Relaxed structures from a DFT study of the Ni adatom on Ni/Si-terminated MnP-type NiSi(010)

They can include metastable forms and reference structures, such as a clean host or a free molecule. Learned potentials proposed many of the starting structures, and made any amorphous part.

The clean face (12 Ni and 12 Si atoms), relaxed in r2SCAN with the first 12 atoms held:
24
Lattice="5.1109 0 0 0 5.5701 0 0 0 23" pbc="T T F"
Ni 2.595 1.052 6.5
Ni 0.039 1.733 6.5
Si 3.469 3.249 6.5
Si 0.914 5.106 6.5
Si 4.197 0.464 8.172
Si 1.642 2.321 8.172
Ni 5.072 3.837 8.172
Ni 2.516 4.518 8.172
Ni 2.595 1.052 9.844
Ni 0.039 1.733 9.844
Si 3.469 3.249 9.844
Si 0.914 5.106 9.844
Si 4.193 0.46 11.518
Si 1.638 2.325 11.518
Ni 5.064 3.836 11.499
Ni 2.509 4.519 11.499
Ni 2.587 1.066 13.177
Ni 0.031 1.719 13.177
Si 3.475 3.242 13.183
Si 0.919 5.113 13.183
Ni 5.039 3.84 14.706
Ni 2.483 4.515 14.706
Si 4.208 0.378 14.789
Si 1.653 2.407 14.789

A slab (48 Ni and 48 Si atoms), relaxed in r2SCAN with the first 48 atoms held:
96
Lattice="10.2218 5.5701 0 0 11.1402 0 0 0 23" pbc="T T F"
Ni 0.039 1.733 6.5
Si 3.469 3.249 6.5
Si 0.914 5.106 6.5
Si 6.025 5.106 6.5
Ni 2.595 6.622 6.5
Ni 7.706 6.622 6.5
Ni 0.039 7.303 6.5
Ni 5.15 7.303 6.5
Si 3.469 8.819 6.5
Si 8.58 8.819 6.5
Si 0.914 10.676 6.5
Si 6.025 10.676 6.5
Ni 2.595 12.192 6.5
Ni 7.706 12.193 6.5
Ni 5.15 12.873 6.5
Si 8.58 14.389 6.5
Si 1.642 2.321 8.172
Ni 5.072 3.837 8.172
Ni 2.516 4.518 8.172
Ni 7.627 4.518 8.172
Si 4.197 6.034 8.172
Si 9.308 6.034 8.172
Si 1.642 7.891 8.172
Si 6.753 7.891 8.172
Ni 5.072 9.407 8.172
Ni 10.183 9.407 8.172
Ni 2.516 10.088 8.172
Ni 7.627 10.088 8.172
Si 4.197 11.604 8.172
Si 9.308 11.604 8.172
Si 6.753 13.461 8.172
Ni 10.183 14.978 8.172
Ni 0.039 1.733 9.844
Si 3.469 3.249 9.844
Si 0.914 5.106 9.844
Si 6.025 5.106 9.844
Ni 2.595 6.622 9.844
Ni 7.706 6.622 9.844
Ni 0.039 7.303 9.844
Ni 5.15 7.303 9.844
Si 3.469 8.819 9.844
Si 8.58 8.819 9.844
Si 0.914 10.676 9.844
Si 6.025 10.676 9.844
Ni 2.595 12.192 9.844
Ni 7.706 12.193 9.844
Ni 5.15 12.873 9.844
Si 8.58 14.389 9.844
Si 1.638 2.325 11.518
Ni 5.064 3.837 11.499
Ni 2.509 4.519 11.499
Ni 7.62 4.519 11.499
Si 4.193 6.03 11.518
Si 9.304 6.03 11.518
Si 1.638 7.896 11.518
Si 6.749 7.896 11.518
Ni 5.064 9.407 11.499
Ni 10.175 9.407 11.499
Ni 2.509 10.089 11.499
Ni 7.62 10.089 11.499
Si 4.193 11.6 11.518
Si 9.304 11.6 11.518
Si 6.749 13.466 11.518
Ni 10.175 14.977 11.499
Ni 0.031 1.718 13.175
Si 3.475 3.241 13.182
Si 0.919 5.114 13.182
Si 6.03 5.114 13.182
Ni 2.587 6.637 13.175
Ni 7.698 6.637 13.175
Ni 0.031 7.289 13.175
Ni 5.142 7.289 13.175
Si 3.475 8.811 13.182
Si 8.586 8.811 13.182
Si 0.919 10.684 13.182
Si 6.03 10.684 13.182
Ni 2.587 12.207 13.175
Ni 7.698 12.207 13.175
Ni 5.142 12.859 13.175
Si 8.586 14.381 13.182
Ni 5.038 3.84 14.704
Ni 2.483 4.515 14.704
Ni 7.594 4.515 14.704
Ni 5.038 9.41 14.704
Ni 10.149 9.41 14.704
Ni 2.483 10.085 14.704
Ni 7.594 10.085 14.704
Ni 10.149 14.98 14.704
Si 1.652 2.406 14.787
Si 4.208 5.949 14.787
Si 9.318 5.949 14.787
Si 1.652 7.976 14.787
Si 6.763 7.976 14.787
Si 4.208 11.519 14.787
Si 9.318 11.52 14.787
Si 6.763 13.546 14.787

A slab (49 Ni and 48 Si atoms), relaxed in r2SCAN with the first 48 atoms held:
97
Lattice="10.2218 5.5701 0 0 11.1402 0 0 0 23" pbc="T T F"
Ni 0.039 1.733 6.5
Si 3.469 3.249 6.5
Si 0.914 5.106 6.5
Si 6.025 5.106 6.5
Ni 2.595 6.622 6.5
Ni 7.706 6.622 6.5
Ni 0.039 7.303 6.5
Ni 5.15 7.303 6.5
Si 3.469 8.819 6.5
Si 8.58 8.819 6.5
Si 0.914 10.676 6.5
Si 6.025 10.676 6.5
Ni 2.595 12.192 6.5
Ni 7.706 12.193 6.5
Ni 5.15 12.873 6.5
Si 8.58 14.389 6.5
Si 1.642 2.321 8.172
Ni 5.072 3.837 8.172
Ni 2.516 4.518 8.172
Ni 7.627 4.518 8.172
Si 4.197 6.034 8.172
Si 9.308 6.034 8.172
Si 1.642 7.891 8.172
Si 6.753 7.891 8.172
Ni 5.072 9.407 8.172
Ni 10.183 9.407 8.172
Ni 2.516 10.088 8.172
Ni 7.627 10.088 8.172
Si 4.197 11.604 8.172
Si 9.308 11.604 8.172
Si 6.753 13.461 8.172
Ni 10.183 14.978 8.172
Ni 0.039 1.733 9.844
Si 3.469 3.249 9.844
Si 0.914 5.106 9.844
Si 6.025 5.106 9.844
Ni 2.595 6.622 9.844
Ni 7.706 6.622 9.844
Ni 0.039 7.303 9.844
Ni 5.15 7.303 9.844
Si 3.469 8.819 9.844
Si 8.58 8.819 9.844
Si 0.914 10.676 9.844
Si 6.025 10.676 9.844
Ni 2.595 12.192 9.844
Ni 7.706 12.193 9.844
Ni 5.15 12.873 9.844
Si 8.58 14.389 9.844
Si 1.633 2.322 11.527
Ni 5.059 3.825 11.492
Ni 2.508 4.512 11.502
Ni 7.624 4.517 11.501
Si 4.203 6.017 11.499
Si 9.321 6.034 11.537
Si 1.635 7.909 11.505
Si 6.758 7.902 11.505
Ni 5.067 9.411 11.497
Ni 10.177 9.413 11.503
Ni 2.513 10.096 11.491
Ni 7.62 10.09 11.502
Si 4.189 11.614 11.535
Si 9.293 11.611 11.521
Si 6.737 13.46 11.527
Ni 10.169 14.981 11.511
Ni 2.605 6.63 13.112
Ni 5.171 7.286 13.138
Ni 0.039 1.736 13.191
Si 3.484 3.261 13.195
Si 0.902 5.149 13.164
Si 6.021 5.111 13.156
Ni 7.702 6.627 13.164
Ni 0.018 7.318 13.17
Si 3.478 8.786 13.156
Si 8.585 8.797 13.175
Si 0.96 10.668 13.167
Si 6.021 10.669 13.192
Ni 2.603 12.229 13.194
Ni 7.674 12.213 13.18
Ni 5.122 12.836 13.242
Si 8.581 14.404 13.213
Ni 5.035 3.878 14.714
Ni 7.543 4.508 14.721
Ni 2.505 4.639 14.671
Ni 5.048 9.351 14.699
Ni 10.121 9.477 14.698
Ni 7.596 10.072 14.693
Ni 10.201 15.001 14.725
Si 1.703 2.596 14.836
Si 4.262 6.02 14.803
Si 1.653 7.868 14.791
Si 6.797 7.939 14.824
Ni 2.515 9.939 14.783
Si 4.168 11.434 14.817
Si 9.284 11.574 14.799
Si 6.743 13.54 14.807
Si 9.148 6 14.907
Ni 1.054 0.585 15.229

A slab (49 Ni and 48 Si atoms), relaxed in r2SCAN with the first 48 atoms held:
97
Lattice="10.2218 5.5701 0 0 11.1402 0 0 0 23" pbc="T T F"
Ni 0.039 1.733 6.5
Si 3.469 3.249 6.5
Si 0.914 5.106 6.5
Si 6.025 5.106 6.5
Ni 2.595 6.622 6.5
Ni 7.706 6.622 6.5
Ni 0.039 7.303 6.5
Ni 5.15 7.303 6.5
Si 3.469 8.819 6.5
Si 8.58 8.819 6.5
Si 0.914 10.676 6.5
Si 6.025 10.676 6.5
Ni 2.595 12.192 6.5
Ni 7.706 12.193 6.5
Ni 5.15 12.873 6.5
Si 8.58 14.389 6.5
Si 1.642 2.321 8.172
Ni 5.072 3.837 8.172
Ni 2.516 4.518 8.172
Ni 7.627 4.518 8.172
Si 4.197 6.034 8.172
Si 9.308 6.034 8.172
Si 1.642 7.891 8.172
Si 6.753 7.891 8.172
Ni 5.072 9.407 8.172
Ni 10.183 9.407 8.172
Ni 2.516 10.088 8.172
Ni 7.627 10.088 8.172
Si 4.197 11.604 8.172
Si 9.308 11.604 8.172
Si 6.753 13.461 8.172
Ni 10.183 14.978 8.172
Ni 0.039 1.733 9.844
Si 3.469 3.249 9.844
Si 0.914 5.106 9.844
Si 6.025 5.106 9.844
Ni 2.595 6.622 9.844
Ni 7.706 6.622 9.844
Ni 0.039 7.303 9.844
Ni 5.15 7.303 9.844
Si 3.469 8.819 9.844
Si 8.58 8.819 9.844
Si 0.914 10.676 9.844
Si 6.025 10.676 9.844
Ni 2.595 12.192 9.844
Ni 7.706 12.193 9.844
Ni 5.15 12.873 9.844
Si 8.58 14.389 9.844
Si 1.622 2.355 11.481
Ni 5.06 3.835 11.509
Ni 2.511 4.52 11.483
Ni 7.622 4.52 11.502
Si 4.215 6.019 11.497
Si 1.655 7.927 11.476
Si 6.768 7.883 11.532
Ni 5.075 9.416 11.518
Ni 10.163 9.407 11.492
Ni 2.527 10.105 11.476
Ni 7.607 10.074 11.537
Si 9.257 11.595 11.498
Ni 10.171 14.983 11.497
Si 9.331 6.029 11.551
Si 4.218 11.625 11.551
Si 6.708 13.437 11.556
Ni 0.022 7.325 13.046
Si 0.896 5.169 13.118
Ni 2.61 6.628 13.063
Ni 5.164 7.299 13.147
Si 3.437 8.774 13.149
Ni 2.588 12.277 13.086
Ni 0.077 1.696 13.223
Si 3.462 3.297 13.215
Si 6.046 5.125 13.175
Ni 7.739 6.631 13.231
Si 8.631 8.785 13.195
Si 1.06 10.56 13.191
Ni 7.662 12.218 13.221
Si 8.58 14.393 13.187
Si 5.979 10.672 13.258
Ni 5.069 12.799 13.342
Ni 5.026 3.896 14.707
Ni 7.599 4.517 14.716
Ni 2.444 4.715 14.709
Ni 0.007 9.314 14.72
Ni 4.963 9.342 14.725
Ni 10.148 9.514 14.685
Ni 7.655 10.123 14.668
Si 1.695 2.59 14.835
Si 4.256 6.018 14.786
Si 6.782 8.039 14.765
Si 3.8 11.309 14.848
Si 9.393 11.652 14.83
Si 6.736 13.589 14.786
Si 9.335 5.879 14.859
Si 1.45 7.397 14.952
Ni 2.42 9.486 14.955
Ni 1.332 11.607 15.175

A slab (49 Ni and 48 Si atoms), relaxed in r2SCAN with the first 48 atoms held:
97
Lattice="10.2218 5.5701 0 0 11.1402 0 0 0 23" pbc="T T F"
Ni 0.039 1.733 6.5
Si 3.469 3.249 6.5
Si 0.914 5.106 6.5
Si 6.025 5.106 6.5
Ni 2.595 6.622 6.5
Ni 7.706 6.622 6.5
Ni 0.039 7.303 6.5
Ni 5.15 7.303 6.5
Si 3.469 8.819 6.5
Si 8.58 8.819 6.5
Si 0.914 10.676 6.5
Si 6.025 10.676 6.5
Ni 2.595 12.192 6.5
Ni 7.706 12.193 6.5
Ni 5.15 12.873 6.5
Si 8.58 14.389 6.5
Si 1.642 2.321 8.172
Ni 5.072 3.837 8.172
Ni 2.516 4.518 8.172
Ni 7.627 4.518 8.172
Si 4.197 6.034 8.172
Si 9.308 6.034 8.172
Si 1.642 7.891 8.172
Si 6.753 7.891 8.172
Ni 5.072 9.407 8.172
Ni 10.183 9.407 8.172
Ni 2.516 10.088 8.172
Ni 7.627 10.088 8.172
Si 4.197 11.604 8.172
Si 9.308 11.604 8.172
Si 6.753 13.461 8.172
Ni 10.183 14.978 8.172
Ni 0.039 1.733 9.844
Si 3.469 3.249 9.844
Si 0.914 5.106 9.844
Si 6.025 5.106 9.844
Ni 2.595 6.622 9.844
Ni 7.706 6.622 9.844
Ni 0.039 7.303 9.844
Ni 5.15 7.303 9.844
Si 3.469 8.819 9.844
Si 8.58 8.819 9.844
Si 0.914 10.676 9.844
Si 6.025 10.676 9.844
Ni 2.595 12.192 9.844
Ni 7.706 12.193 9.844
Ni 5.15 12.873 9.844
Si 8.58 14.389 9.844
Si 1.605 2.353 11.454
Ni 5.093 3.862 11.54
Ni 2.512 4.51 11.466
Ni 7.614 4.532 11.503
Si 4.208 6.038 11.539
Si 9.299 6.023 11.49
Si 1.675 7.862 11.547
Si 6.677 7.895 11.526
Ni 10.159 9.42 11.489
Ni 2.508 10.055 11.516
Ni 7.604 10.105 11.501
Si 4.219 11.576 11.503
Si 9.298 11.596 11.512
Si 6.808 13.48 11.528
Ni 10.21 14.955 11.473
Ni 5.03 9.418 11.589
Ni 2.584 12.187 12.989
Ni 0.045 1.72 13.055
Si 3.414 3.168 13.087
Ni 7.658 6.63 13.094
Ni 0.102 7.193 13.114
Si 8.566 8.792 13.114
Si 0.849 10.699 13.121
Ni 5.208 12.917 13.101
Si 8.742 14.392 13.09
Si 0.916 5.036 13.221
Ni 2.614 6.544 13.154
Si 6.062 10.787 13.194
Ni 7.769 12.259 13.243
Ni 5.058 7.261 13.294
Si 6.148 5.008 13.383
Si 3.254 8.75 13.358
Ni 4.933 9.562 14.618
Ni 4.894 3.664 14.721
Ni 2.427 4.33 14.699
Ni 8.316 4.743 14.676
Si 4.12 5.77 14.717
Ni 7.6 10.059 14.665
Ni 2.386 10.335 14.726
Si 6.557 8.026 14.819
Ni 10.142 9.129 14.752
Si 4.181 11.757 14.775
Si 6.861 13.882 14.816
Si 1.882 2.161 14.935
Si 9.452 11.347 14.864
Si 8.684 7.175 15.14
Ni 0.341 0.546 15.217
Ni 9.001 13.487 15.164
Si 0.333 9.446 15.345

A slab (49 Ni and 48 Si atoms), relaxed in r2SCAN with the first 48 atoms held:
97
Lattice="10.2218 5.5701 0 0 11.1402 0 0 0 23" pbc="T T F"
Ni 0.039 1.733 6.5
Si 3.469 3.249 6.5
Si 0.914 5.106 6.5
Si 6.025 5.106 6.5
Ni 2.595 6.622 6.5
Ni 7.706 6.622 6.5
Ni 0.039 7.303 6.5
Ni 5.15 7.303 6.5
Si 3.469 8.819 6.5
Si 8.58 8.819 6.5
Si 0.914 10.676 6.5
Si 6.025 10.676 6.5
Ni 2.595 12.192 6.5
Ni 7.706 12.193 6.5
Ni 5.15 12.873 6.5
Si 8.58 14.389 6.5
Si 1.642 2.321 8.172
Ni 5.072 3.837 8.172
Ni 2.516 4.518 8.172
Ni 7.627 4.518 8.172
Si 4.197 6.034 8.172
Si 9.308 6.034 8.172
Si 1.642 7.891 8.172
Si 6.753 7.891 8.172
Ni 5.072 9.407 8.172
Ni 10.183 9.407 8.172
Ni 2.516 10.088 8.172
Ni 7.627 10.088 8.172
Si 4.197 11.604 8.172
Si 9.308 11.604 8.172
Si 6.753 13.461 8.172
Ni 10.183 14.978 8.172
Ni 0.039 1.733 9.844
Si 3.469 3.249 9.844
Si 0.914 5.106 9.844
Si 6.025 5.106 9.844
Ni 2.595 6.622 9.844
Ni 7.706 6.622 9.844
Ni 0.039 7.303 9.844
Ni 5.15 7.303 9.844
Si 3.469 8.819 9.844
Si 8.58 8.819 9.844
Si 0.914 10.676 9.844
Si 6.025 10.676 9.844
Ni 2.595 12.192 9.844
Ni 7.706 12.193 9.844
Ni 5.15 12.873 9.844
Si 8.58 14.389 9.844
Si 1.644 2.325 11.519
Ni 5.064 3.836 11.493
Ni 2.512 4.517 11.508
Ni 7.619 4.517 11.497
Si 4.196 6.034 11.522
Si 9.303 6.025 11.507
Si 1.643 7.9 11.518
Si 6.749 7.89 11.518
Ni 5.066 9.403 11.5
Ni 10.176 9.411 11.495
Ni 2.507 10.088 11.51
Ni 7.616 10.087 11.492
Si 4.188 11.595 11.518
Si 9.302 11.597 11.508
Si 6.746 13.462 11.514
Ni 10.175 14.982 11.51
Ni 0.037 1.725 13.126
Si 3.476 3.227 13.179
Si 0.917 5.128 13.166
Si 6.035 5.113 13.175
Ni 2.59 6.638 13.182
Ni 7.71 6.63 13.175
Ni 0.029 7.3 13.154
Ni 5.154 7.284 13.186
Si 3.488 8.81 13.193
Si 8.582 8.808 13.174
Si 0.899 10.707 13.195
Si 6.042 10.668 13.189
Ni 2.583 12.213 13.202
Ni 7.695 12.198 13.171
Ni 5.143 12.848 13.167
Si 8.567 14.373 13.176
Ni 5.041 3.832 14.692
Ni 2.482 4.5 14.683
Ni 7.581 4.5 14.706
Ni 5.065 9.393 14.713
Ni 10.144 9.435 14.697
Ni 2.477 10.09 14.695
Ni 7.609 10.072 14.726
Ni 10.126 14.979 14.684
Si 4.208 5.936 14.782
Si 6.803 7.947 14.822
Si 1.637 7.989 14.773
Si 4.221 11.5 14.781
Si 9.323 11.528 14.759
Si 6.756 13.525 14.795
Si 1.661 2.378 14.857
Si 9.295 5.967 14.854
Ni 10.128 7.544 16.092
